Relaxed structures from a DFT study of a vacancy of Se beside a vacancy of Se in the same plane in free-standing monolayer GeSe (puckered)

They can include metastable forms and reference structures, such as a clean host or a free molecule. Learned potentials proposed many of the starting structures, and made any amorphous part.

A slab (Ge50Se48, charge -1, net moment 1 μB), relaxed in HSE06:
98
Lattice="18.9911 0 0 0 23.0254 0 0 0 19" pbc="T T F"
Ge 0.141 4.437 7.946
Se 2.059 2.737 8.029
Se 17.166 2.788 7.991
Ge 15.281 4.55 7.961
Ge 0.056 9.18 8.015
Ge 11.431 9.228 8.037
Ge 15.266 9.197 8
Ge 3.921 4.464 8.142
Ge 11.433 4.612 8.066
Se 13.35 7.493 8.117
Se 17.158 7.455 8.121
Ge 3.819 9.178 8.066
Ge 7.583 9.209 8.079
Se 9.458 12.052 8.149
Se 13.314 12.116 8.13
Se 17.115 12.143 8.149
Ge 7.558 13.819 8.124
Ge 11.356 13.804 8.073
Ge 0.022 13.878 8.112
Ge 3.788 13.871 8.15
Ge 15.205 13.862 8.075
Se 13.33 2.878 8.164
Ge 7.612 4.544 8.177
Se 1.937 7.447 8.165
Se 5.709 7.451 8.214
Se 9.518 7.511 8.158
Se 1.905 12.13 8.199
Se 5.653 12.103 8.216
Se 13.214 16.619 8.195
Ge 11.31 18.364 8.186
Ge 18.985 18.515 8.242
Ge 15.067 22.846 8.164
Ge 11.344 22.93 8.235
Se 9.561 2.877 8.309
Se 5.643 16.721 8.312
Se 9.398 16.667 8.253
Se 17.108 16.754 8.26
Ge 7.526 18.447 8.269
Ge 15.107 18.4 8.279
Ge 7.58 0.051 8.41
Se 1.899 16.803 8.362
Ge 3.804 18.567 8.405
Se 13.172 21.147 8.397
Se 9.416 21.255 8.444
Se 5.794 2.776 8.504
Se 16.88 21.117 8.493
Se 1.417 22.15 8.488
Se 5.429 21.713 8.721
Ge 18.407 22.677 9.789
Ge 2.011 1.099 9.947
Ge 4.355 0.272 10.34
Ge 17.381 1.955 10.345
Se 0.069 5.042 10.392
Se 15.29 5.124 10.409
Se 15.234 9.788 10.447
Se 15.2 0.609 10.535
Se 11.475 5.256 10.502
Se 0.008 9.783 10.466
Se 3.784 9.765 10.517
Se 7.595 9.774 10.53
Se 11.436 9.792 10.488
Se 11.336 14.287 10.53
Se 15.192 14.383 10.54
Se 11.499 0.629 10.639
Ge 13.374 2.386 10.635
Se 3.808 5.138 10.558
Se 7.664 5.247 10.588
Ge 1.894 6.82 10.613
Ge 17.212 6.8 10.561
Ge 13.427 6.91 10.566
Ge 9.555 6.984 10.62
Ge 1.894 11.502 10.637
Ge 9.505 11.513 10.602
Ge 13.336 11.518 10.577
Ge 17.12 11.519 10.59
Se 7.539 14.335 10.58
Se 3.764 14.398 10.615
Se 18.982 14.38 10.575
Ge 13.23 16.06 10.645
Ge 5.688 6.898 10.675
Ge 5.679 11.491 10.659
Ge 9.44 16.031 10.697
Ge 17.083 16.107 10.696
Se 11.3 18.823 10.671
Se 7.547 18.937 10.729
Se 18.933 19.055 10.713
Se 7.834 0.657 10.835
Ge 9.669 2.402 10.789
Ge 1.883 16.13 10.781
Ge 5.653 16.15 10.752
Se 14.992 18.679 10.76
Se 3.758 18.967 10.823
Ge 13.192 20.509 10.845
Ge 16.878 20.497 10.943
Ge 9.447 20.603 10.871
Ge 1.275 21.234 10.887
Ge 5.857 2.199 10.996
Ge 5.545 20.659 11.054

A slab (Ge50Se48, charge -2), relaxed in HSE06:
98
Lattice="18.9911 0 0 0 23.0254 0 0 0 19" pbc="T T F"
Se 5.961 20.982 7.824
Ge 7.84 22.744 7.884
Ge 4.337 22.952 7.874
Ge 3.656 4.377 8.026
Se 1.776 2.645 8.08
Se 5.647 2.818 8.1
Ge 7.492 4.564 8.121
Se 9.449 2.886 8.18
Ge 18.93 4.409 8.191
Ge 11.334 4.632 8.188
Ge 7.569 13.789 8.24
Ge 7.674 18.337 8.202
Ge 3.803 18.44 8.182
Se 9.724 21.037 8.177
Ge 11.582 22.802 8.174
Se 13.222 2.921 8.335
Ge 15.18 4.593 8.264
Se 5.642 7.462 8.342
Ge 3.743 9.17 8.26
Ge 7.521 9.226 8.26
Ge 18.971 9.181 8.328
Ge 11.366 9.265 8.303
Se 9.478 12.076 8.349
Ge 3.756 13.808 8.272
Se 9.528 16.537 8.336
Se 5.694 16.682 8.268
Ge 11.46 18.251 8.252
Se 1.852 7.453 8.386
Se 9.454 7.545 8.361
Se 13.26 7.525 8.406
Se 17.076 7.459 8.436
Ge 15.199 9.212 8.35
Se 1.879 12.071 8.435
Se 5.637 12.079 8.361
Ge 0.007 13.825 8.383
Ge 11.418 13.855 8.368
Ge 15.251 13.875 8.429
Se 13.382 16.542 8.351
Se 1.863 16.764 8.444
Ge 0.061 18.607 8.437
Ge 15.206 22.996 8.38
Se 16.981 2.809 8.48
Se 13.361 12.138 8.474
Se 17.111 12.095 8.522
Ge 15.246 18.4 8.514
Se 13.447 21.1 8.527
Se 2.171 21.765 8.48
Se 17.246 16.775 8.557
Se 17.349 21.714 8.718
Ge 1.93 0.844 9.909
Ge 5.104 1.243 10.094
Se 7.589 0.312 10.285
Ge 5.784 20.836 10.303
Ge 18.545 0.186 10.388
Se 3.735 4.948 10.497
Se 11.316 0.529 10.561
Ge 9.325 2.152 10.58
Se -0.001 5.027 10.642
Se 7.527 5.083 10.584
Se 7.626 18.984 10.629
Se 3.939 19.062 10.575
Se 11.294 5.178 10.652
Se 15.125 5.161 10.715
Se 3.783 9.74 10.715
Se 7.55 9.796 10.706
Se 3.81 14.425 10.71
Se 7.546 14.362 10.681
Ge 5.711 16.154 10.735
Se 11.378 18.793 10.704
Ge 9.568 20.627 10.664
Se 15 0.638 10.784
Ge 13.123 2.333 10.784
Ge 1.916 6.698 10.8
Ge 5.564 6.71 10.752
Ge 9.367 6.858 10.789
Ge 13.227 6.884 10.837
Se 0.009 9.74 10.789
Se 11.365 9.832 10.754
Se 15.187 9.757 10.806
Ge 5.648 11.497 10.816
Ge 9.449 11.562 10.801
Se 11.395 14.346 10.795
Se 0.082 14.392 10.829
Ge 9.502 16.052 10.804
Ge 13.382 16.256 10.846
Ge 17.032 2.143 10.941
Ge 17.124 6.777 10.863
Ge 1.907 11.467 10.88
Ge 13.296 11.524 10.907
Se 15.283 14.48 10.874
Ge 1.943 16.158 10.882
Se 15.127 18.654 10.948
Se 0.254 19.293 10.867
Ge 2.171 20.928 10.851
Ge 17.11 11.464 10.95
Ge 17.196 16.167 10.987
Ge 13.348 20.428 10.973
Ge 17.428 21.08 11.176

A slab (Ge50Se48, charge -2), relaxed in HSE06:
98
Lattice="18.9911 0 0 0 23.0254 0 0 0 19" pbc="T T F"
Se 5.963 21.003 7.821
Ge 7.843 22.764 7.89
Ge 4.335 22.968 7.876
Ge 3.659 4.394 8.021
Se 1.774 2.667 8.071
Se 5.645 2.829 8.113
Ge 7.491 4.575 8.126
Se 9.449 2.899 8.189
Ge 18.926 4.429 8.185
Ge 11.334 4.646 8.193
Ge 3.745 9.186 8.246
Ge 7.524 9.24 8.249
Ge 7.573 13.808 8.229
Ge 7.677 18.357 8.197
Ge 3.806 18.457 8.173
Se 9.727 21.058 8.182
Ge 11.583 22.823 8.182
Se 13.222 2.936 8.343
Ge 15.179 4.606 8.265
Se 5.644 7.478 8.334
Ge 15.198 9.228 8.34
Ge 18.971 9.198 8.313
Ge 11.367 9.278 8.294
Se 5.64 12.098 8.346
Se 9.481 12.095 8.339
Ge 3.759 13.827 8.257
Se 9.531 16.559 8.329
Se 13.385 16.563 8.348
Se 5.697 16.7 8.26
Ge 11.463 18.274 8.253
Se 1.853 7.47 8.374
Se 13.261 7.539 8.401
Se 17.075 7.477 8.427
Se 9.455 7.557 8.357
Se 1.88 12.091 8.419
Ge 0.007 13.844 8.37
Ge 11.42 13.874 8.358
Ge 15.252 13.895 8.42
Se 1.863 16.783 8.432
Ge 0.06 18.625 8.434
Ge 15.204 23.015 8.389
Se 16.982 2.823 8.481
Se 17.111 12.113 8.507
Se 13.362 12.157 8.464
Ge 15.247 18.422 8.515
Se 13.447 21.12 8.532
Se 2.167 21.778 8.472
Se 17.246 16.795 8.553
Se 17.347 21.729 8.723
Ge 1.933 0.863 9.897
Ge 5.099 1.249 10.101
Se 7.589 0.325 10.293
Ge 5.782 20.853 10.301
Ge 18.55 0.203 10.388
Se 3.733 4.97 10.491
Se 11.318 0.547 10.57
Ge 9.324 2.166 10.589
Se -0.001 5.05 10.635
Se 7.526 5.104 10.586
Se 7.626 19 10.625
Se 3.939 19.077 10.567
Se 11.295 5.198 10.655
Se 15.128 5.182 10.713
Ge 5.563 6.731 10.747
Se 3.784 9.76 10.7
Se 7.551 9.816 10.695
Se 11.366 9.85 10.744
Se 3.812 14.441 10.696
Se 7.548 14.379 10.67
Ge 5.712 16.17 10.727
Se 11.378 18.809 10.707
Ge 9.567 20.644 10.668
Se 15.003 0.656 10.793
Ge 13.125 2.35 10.792
Ge 1.916 6.721 10.79
Ge 9.368 6.879 10.787
Ge 13.229 6.905 10.834
Se 0.012 9.76 10.773
Se 15.189 9.777 10.795
Ge 5.649 11.518 10.801
Ge 9.451 11.581 10.791
Se 0.084 14.408 10.816
Se 11.396 14.364 10.785
Ge 9.502 16.071 10.797
Ge 13.382 16.27 10.843
Ge 2.171 20.944 10.844
Ge 17.036 2.161 10.943
Ge 17.125 6.8 10.855
Ge 1.908 11.487 10.865
Ge 13.298 11.543 10.897
Ge 17.112 11.485 10.935
Se 15.285 14.494 10.866
Ge 1.945 16.174 10.869
Se 15.129 18.673 10.949
Se 0.257 19.307 10.865
Ge 17.197 16.182 10.981
Ge 13.348 20.443 10.978
Ge 17.434 21.097 11.179

A slab (Ge50Se48, charge +2), relaxed in rev-vdW-DF2:
98
Lattice="19.7983 0 0 0 21.4263 0 0 0 19" pbc="T T F"
Se 2.112 2.686 7.85
Ge 0.087 4.253 8.194
Se 18.084 2.251 8.338
Se 13.864 2.593 8.337
Ge 3.999 4.41 8.257
Se 13.966 6.732 8.276
Se 9.885 6.789 8.308
Se 17.854 6.835 8.307
Se 1.992 6.871 8.262
Ge 11.934 8.51 8.34
Ge 0.009 8.615 8.311
Ge 3.964 8.632 8.345
Ge 15.926 8.581 8.329
Se 1.977 11.14 8.3
Se 5.965 11.123 8.316
Se 9.931 11.103 8.347
Se 13.83 11.145 8.317
Se 17.798 11.161 8.281
Ge 15.813 12.899 8.337
Ge 19.79 12.897 8.349
Se 13.809 15.456 8.342
Ge 11.833 0.043 8.435
Ge 15.693 0.045 8.393
Se 9.932 2.646 8.431
Ge 15.899 4.202 8.351
Ge 11.905 4.413 8.426
Se 5.968 6.892 8.359
Ge 7.903 8.636 8.399
Ge 3.952 12.885 8.377
Ge 7.931 12.863 8.378
Ge 11.876 12.91 8.365
Se 1.973 15.43 8.369
Se 5.858 15.479 8.426
Se 9.781 15.511 8.391
Se 17.819 15.459 8.352
Ge 3.899 17.219 8.354
Ge 11.814 17.209 8.435
Ge 19.769 17.19 8.401
Se 9.847 19.716 8.441
Se 13.783 19.688 8.42
Se 17.657 19.699 8.386
Ge 7.984 0.142 8.485
Se 5.866 2.53 8.511
Ge 8.018 4.409 8.514
Ge 15.791 17.203 8.458
Ge 7.834 17.265 8.461
Se 5.759 20.079 8.592
Se 1.501 20.391 8.66
Ge 19.144 21.396 9.588
Ge 4.663 0.619 9.746
Ge 2.167 1.185 9.844
Se 0.141 4.602 10.713
Se 3.916 4.688 10.774
Ge 18.016 6.347 10.814
Ge 2.006 6.453 10.788
Ge 13.856 6.512 10.798
Se 15.864 8.996 10.844
Se 19.781 8.989 10.839
Ge 1.957 10.74 10.825
Ge 5.917 10.746 10.844
Ge 13.919 10.723 10.833
Ge 17.835 10.756 10.808
Se 11.891 0.457 10.949
Se 15.796 0.498 10.919
Ge 13.828 2.242 10.881
Ge 17.687 2.324 10.877
Se 16.046 4.492 10.853
Ge 5.85 6.464 10.877
Ge 9.881 6.549 10.862
Se 11.976 8.861 10.861
Se 3.952 8.997 10.876
Se 7.962 8.993 10.924
Ge 9.941 10.692 10.851
Se 3.951 13.226 10.913
Se 7.891 13.25 10.91
Se 11.83 13.311 10.888
Se 15.807 13.269 10.867
Se 19.789 13.258 10.887
Ge 1.966 15 10.891
Ge 5.91 14.988 10.936
Ge 9.851 15.048 10.904
Ge 13.823 15.04 10.853
Ge 17.797 14.993 10.871
Se 19.759 17.546 10.942
Se 3.792 17.738 10.866
Ge 17.71 19.242 10.939
Ge 13.778 19.323 10.948
Se 8.086 0.501 11.026
Ge 9.993 2.282 10.969
Se 7.941 4.765 10.99
Se 11.93 4.805 10.951
Se 11.834 17.546 10.974
Se 15.785 17.516 11.002
Se 7.8 17.629 10.989
Ge 9.865 19.326 10.965
Ge 6.135 2.143 11.15
Ge 1.79 19.388 11.079
Ge 5.883 19.416 11.067

A slab (Ge50Se48, charge +1, net moment 1 μB), relaxed in rev-vdW-DF2:
98
Lattice="19.7983 0 0 0 21.4263 0 0 0 19" pbc="T T F"
Se 2.051 2.64 7.851
Se 17.863 2.537 8.04
Ge 0.055 4.322 8.087
Ge 15.917 4.302 8.211
Ge 3.964 4.358 8.24
Se 13.903 6.845 8.242
Se 1.992 6.894 8.203
Se 17.842 6.893 8.196
Se 13.812 11.163 8.243
Se 17.807 11.194 8.224
Se 13.903 2.561 8.257
Se 9.886 6.777 8.286
Se 5.961 6.862 8.322
Ge 0.02 8.65 8.254
Ge 3.985 8.628 8.329
Ge 11.919 8.57 8.315
Ge 15.884 8.636 8.271
Se 5.955 11.129 8.306
Se 2.002 11.167 8.267
Se 9.868 11.159 8.299
Ge 0.016 12.927 8.34
Ge 11.847 12.932 8.332
Ge 15.808 12.917 8.295
Se 13.794 15.457 8.268
Se 17.832 15.453 8.323
Ge 15.829 21.424 8.347
Ge 11.914 0.076 8.441
Se 9.952 2.63 8.402
Ge 11.969 4.37 8.376
Ge 7.92 8.6 8.37
Ge 3.981 12.904 8.365
Ge 7.901 12.904 8.365
Se 2.003 15.446 8.394
Se 5.862 15.547 8.41
Se 9.783 15.536 8.353
Ge 11.825 17.228 8.402
Ge 19.793 17.175 8.423
Se 13.843 19.695 8.4
Se 9.875 19.756 8.445
Ge 7.996 0.153 8.524
Se 5.861 2.518 8.517
Ge 8.053 4.414 8.505
Ge 15.799 17.211 8.458
Ge 3.906 17.287 8.481
Ge 7.854 17.311 8.475
Se 17.77 19.65 8.486
Se 5.75 20.071 8.645
Se 1.615 20.276 8.723
Ge 4.671 0.624 9.791
Ge 2.156 1.15 9.847
Ge 19.341 21.101 9.92
Ge 18.063 2.059 10.48
Se 0.063 4.632 10.616
Se 15.975 4.639 10.736
Se 3.882 4.686 10.746
Ge 1.968 6.445 10.72
Ge 17.952 6.403 10.707
Ge 17.834 10.774 10.745
Se 15.953 0.52 10.824
Ge 13.974 2.274 10.789
Ge 5.854 6.448 10.838
Ge 9.971 6.521 10.83
Ge 14.021 6.457 10.766
Se 11.895 8.962 10.819
Se 15.846 9.018 10.79
Se 19.784 9.018 10.78
Ge 1.973 10.747 10.786
Ge 5.941 10.72 10.83
Ge 9.918 10.742 10.815
Ge 13.879 10.748 10.76
Se 11.816 13.301 10.849
Se 15.796 13.268 10.821
Ge 17.791 14.982 10.834
Ge 13.831 15.061 10.779
Se 11.978 0.498 10.94
Ge 10.068 2.307 10.943
Se 11.992 4.769 10.891
Se 3.952 8.982 10.854
Se 7.947 8.976 10.881
Se 3.972 13.24 10.899
Se 19.789 13.244 10.875
Se 7.873 13.296 10.891
Ge 1.995 14.98 10.9
Ge 5.901 15.048 10.914
Ge 9.849 15.051 10.863
Se 11.856 17.557 10.942
Ge 13.838 19.29 10.922
Se 8.123 0.531 11.049
Se 7.972 4.767 10.976
Se 15.723 17.411 10.989
Se 19.784 17.458 10.975
Se 7.853 17.639 11.006
Se 3.868 17.669 11
Ge 17.8 19.149 11.029
Ge 9.914 19.358 10.956
Ge 6.172 2.174 11.149
Ge 1.745 19.35 11.138
Ge 5.902 19.384 11.114

A slab (Ge50Se48), relaxed in rev-vdW-DF2:
98
Lattice="19.7983 0 0 0 21.4263 0 0 0 19" pbc="T T F"
Se 2.045 2.66 7.834
Se 17.837 2.589 7.982
Ge 0.031 4.338 8.045
Ge 15.895 4.331 8.139
Se 17.844 6.897 8.132
Se 13.874 2.571 8.221
Ge 3.964 4.344 8.222
Se 9.846 6.793 8.229
Se 1.993 6.908 8.156
Se 13.871 6.874 8.166
Ge 15.865 8.636 8.221
Ge 0.021 8.655 8.212
Se 9.863 11.136 8.226
Se 13.834 11.143 8.185
Se 1.987 11.192 8.247
Se 17.807 11.197 8.184
Ge 11.949 4.366 8.316
Se 5.941 6.867 8.28
Ge 3.979 8.641 8.29
Ge 7.896 8.613 8.316
Ge 11.879 8.586 8.26
Se 5.917 11.165 8.277
Ge 11.837 12.891 8.291
Ge 15.81 12.91 8.274
Ge 0.01 12.951 8.338
Se 13.789 15.44 8.278
Se 9.809 15.489 8.324
Se 17.818 15.467 8.324
Ge 15.823 21.397 8.342
Ge 11.899 0.07 8.436
Se 9.927 2.618 8.367
Ge 3.967 12.944 8.373
Ge 7.886 12.919 8.357
Se 1.984 15.465 8.405
Se 5.891 15.493 8.369
Ge 11.824 17.198 8.403
Ge 19.779 17.201 8.431
Se 9.868 19.743 8.447
Se 13.826 19.686 8.4
Ge 7.967 0.111 8.543
Se 5.828 2.478 8.525
Ge 8.011 4.374 8.469
Ge 7.872 17.25 8.464
Ge 15.779 17.208 8.488
Se 1.517 20.368 8.548
Ge 3.939 17.281 8.574
Se 17.725 19.606 8.585
Se 5.745 20.019 8.701
Ge 4.657 0.568 9.837
Ge 2.144 1.113 9.785
Ge 19.343 21.15 9.919
Ge 18.089 2.027 10.413
Se 0.052 4.645 10.571
Ge 17.93 6.411 10.64
Se 3.873 4.701 10.721
Se 15.936 4.675 10.66
Ge 1.952 6.455 10.669
Ge 13.995 6.487 10.689
Se 15.841 9.002 10.741
Se 19.778 9.015 10.74
Ge 13.859 10.727 10.7
Ge 9.891 10.762 10.744
Ge 17.826 10.768 10.699
Se 15.928 0.544 10.795
Ge 13.968 2.295 10.752
Se 11.962 4.791 10.824
Ge 5.844 6.458 10.792
Ge 9.948 6.528 10.766
Se 3.939 8.995 10.816
Se 7.918 8.989 10.827
Se 11.874 8.961 10.765
Ge 5.933 10.738 10.792
Ge 1.96 10.754 10.755
Se 11.816 13.223 10.808
Se 15.799 13.244 10.803
Ge 9.845 14.973 10.838
Ge 13.808 15.008 10.785
Ge 17.768 14.979 10.827
Se 11.963 0.508 10.927
Ge 10.054 2.311 10.91
Se 7.948 4.766 10.933
Se 19.764 13.245 10.871
Se 3.944 13.27 10.906
Se 7.885 13.258 10.869
Ge 1.985 15.006 10.904
Ge 5.856 15.112 10.895
Se 11.839 17.539 10.941
Ge 13.813 19.267 10.925
Se 15.66 17.378 11.015
Se 19.75 17.504 10.973
Se 7.91 17.565 10.994
Ge 9.912 19.328 10.954
Ge 1.391 19.629 11.037
Se 8.118 0.539 11.053
Ge 6.155 2.161 11.147
Se 3.996 17.489 11.066
Ge 17.715 19.111 11.096
Ge 5.89 19.216 11.166

A slab (Ge50Se48, charge -1, net moment 1 μB), relaxed in rev-vdW-DF2:
98
Lattice="19.7983 0 0 0 21.4263 0 0 0 19" pbc="T T F"
Se 1.87 2.483 7.817
Se 5.937 2.575 7.867
Ge 3.846 4.211 7.947
Se 9.913 2.55 8.049
Se 6.056 19.572 8
Ge 7.91 4.309 8.068
Se 5.918 6.849 8.065
Se 1.963 6.851 8.088
Se 9.887 6.868 8.117
Ge 3.948 8.596 8.14
Ge 7.902 8.613 8.149
Se 5.919 11.17 8.103
Se 9.906 11.178 8.13
Se 5.925 15.459 8.126
Ge 4.257 21.413 8.06
Ge 8.01 21.415 8.072
Se 13.864 2.554 8.215
Ge 19.75 4.243 8.154
Ge 11.904 4.313 8.189
Ge 15.873 4.314 8.247
Se 13.839 6.876 8.171
Se 17.811 6.85 8.186
Ge 11.869 8.623 8.209
Ge 19.793 8.597 8.219
Se 1.959 11.167 8.166
Se 13.899 11.17 8.223
Se 17.813 11.155 8.236
Ge 3.95 12.919 8.213
Ge 7.919 12.916 8.194
Se 9.94 15.423 8.186
Se 13.93 15.48 8.233
Ge 7.961 17.173 8.235
Se 9.97 19.685 8.16
Ge 11.963 0.042 8.285
Se 17.769 2.538 8.313
Ge 15.839 8.613 8.266
Ge -0.002 12.929 8.309
Ge 11.906 12.941 8.276
Ge 15.858 12.923 8.316
Se 1.946 15.443 8.25
Ge 3.948 17.225 8.258
Ge 11.927 17.201 8.308
Se 13.934 19.696 8.33
Se 17.891 15.528 8.365
Ge 0.035 17.277 8.419
Se 2.069 20.057 8.389
Ge 15.935 0.041 8.458
Ge 15.879 17.3 8.485
Se 18.106 19.985 8.706
Ge 1.985 0.86 9.769
Ge 5.413 1.585 10.145
Ge 19.407 0.049 10.41
Se 7.806 0.447 10.547
Se 3.932 4.521 10.47
Ge 5.96 19.351 10.543
Ge 9.806 2.209 10.566
Se 7.851 4.621 10.574
Ge 2.028 6.341 10.587
Ge 5.836 6.32 10.555
Ge 9.796 6.422 10.626
Ge 5.933 10.735 10.617
Ge 9.876 10.781 10.642
Ge 5.938 15.071 10.648
Ge 13.809 2.254 10.746
Se 0.059 4.632 10.651
Se 11.81 4.714 10.698
Se 15.811 4.733 10.749
Ge 17.887 6.399 10.696
Ge 13.841 6.474 10.683
Se 0.026 8.965 10.741
Se 3.971 8.973 10.66
Se 7.906 8.994 10.658
Se 11.844 9.008 10.725
Ge 2.005 10.721 10.672
Ge 13.842 10.735 10.731
Ge 17.845 10.711 10.739
Se 3.994 13.266 10.735
Se 7.901 13.288 10.708
Ge 9.911 15.018 10.7
Se 4.021 17.562 10.748
Ge 9.896 19.361 10.684
Se 11.822 0.474 10.771
Ge 17.856 2.09 10.827
Se 15.829 8.971 10.784
Se 0.028 13.258 10.836
Se 11.885 13.288 10.777
Se 15.874 13.316 10.837
Ge 2.037 15.008 10.753
Ge 13.926 15.129 10.758
Se 7.904 17.591 10.753
Se 11.831 17.566 10.826
Ge 13.868 19.28 10.847
Se 15.757 0.514 10.93
Ge 17.851 15.028 10.855
Ge 2 19.408 10.882
Se 15.757 17.49 10.978
Se 0.195 17.595 10.966
Ge 18.096 19.346 11.183

A slab (Ge50Se48, charge -2), relaxed in rev-vdW-DF2:
98
Lattice="19.7983 0 0 0 21.4263 0 0 0 19" pbc="T T F"
Se 1.853 2.596 7.812
Se 6.185 19.486 7.863
Ge 4.263 21.204 7.955
Ge 3.918 4.161 8.091
Se 5.966 15.445 8.14
Ge 19.726 4.345 8.24
Se 5.949 6.828 8.249
Se 1.972 6.899 8.203
Se 2.001 11.15 8.216
Se 5.957 11.172 8.2
Se 9.921 11.182 8.246
Se 1.956 15.425 8.231
Se 9.999 15.396 8.234
Ge 3.975 17.199 8.194
Se 10.039 19.656 8.231
Se 9.854 2.503 8.308
Se 13.853 2.591 8.349
Se 9.849 6.807 8.305
Se 13.805 6.861 8.306
Se 17.803 6.886 8.28
Ge 0.001 8.643 8.31
Ge 3.98 8.597 8.271
Ge 7.901 8.582 8.312
Ge 11.818 8.586 8.343
Se 17.815 11.14 8.28
Se 13.884 11.151 8.301
Ge 0.006 12.899 8.349
Ge 3.991 12.914 8.27
Ge 7.949 12.934 8.294
Se 13.982 15.439 8.251
Ge 8.004 17.184 8.334
Se 1.992 19.923 8.277
Ge 8.074 21.421 8.265
Ge 12.003 0.005 8.407
Se 17.774 2.61 8.368
Ge 7.715 4.088 8.406
Ge 11.842 4.297 8.398
Ge 15.847 4.363 8.366
Ge 15.804 8.625 8.377
Ge 15.836 12.918 8.386
Ge 11.901 12.963 8.382
Se 17.916 15.461 8.364
Ge 0.041 17.247 8.42
Ge 11.958 17.196 8.392
Se 13.994 19.688 8.403
Ge 15.962 0.071 8.527
Se 5.721 2.339 8.47
Ge 15.91 17.241 8.498
Se 18.17 20.08 8.736
Ge 1.985 0.829 9.567
Ge 5.817 19.557 10.344
Ge 4.594 0.869 10.39
Ge 19.478 0.107 10.464
Se 3.862 4.6 10.597
Se 0.058 4.678 10.745
Ge 5.812 6.328 10.746
Ge 2.021 6.416 10.707
Ge 2.013 10.76 10.731
Ge 5.948 10.77 10.719
Ge 2.049 15.026 10.741
Ge 5.959 15.13 10.667
Se 4.012 17.586 10.668
Se 7.952 0.197 10.765
Ge 9.817 2.019 10.814
Ge 9.774 6.395 10.819
Ge 17.889 6.442 10.789
Ge 13.829 6.477 10.822
Se 0.024 9.016 10.826
Se 3.992 9.008 10.784
Se 7.916 9.024 10.812
Se 11.834 9.022 10.848
Ge 9.884 10.806 10.758
Ge 13.831 10.762 10.808
Ge 17.836 10.753 10.79
Se 4.009 13.296 10.781
Se 7.914 13.342 10.797
Ge 9.918 15.108 10.757
Ge 13.911 15.159 10.79
Se 7.913 17.574 10.819
Ge 2.024 19.387 10.763
Ge 9.8 19.387 10.77
Se 11.916 0.407 10.904
Ge 17.913 2.149 10.873
Ge 13.843 2.245 10.871
Se 7.831 4.614 10.855
Se 11.816 4.705 10.897
Se 15.823 4.758 10.872
Se 15.827 8.997 10.885
Se 0.062 13.253 10.869
Se 11.907 13.319 10.874
Se 15.885 13.304 10.897
Ge 17.853 15.014 10.862
Se 11.924 17.495 10.893
Ge 13.918 19.202 10.912
Se 15.828 0.54 10.999
Se 15.858 17.452 10.991
Se 0.191 17.582 10.964
Ge 18.135 19.369 11.188
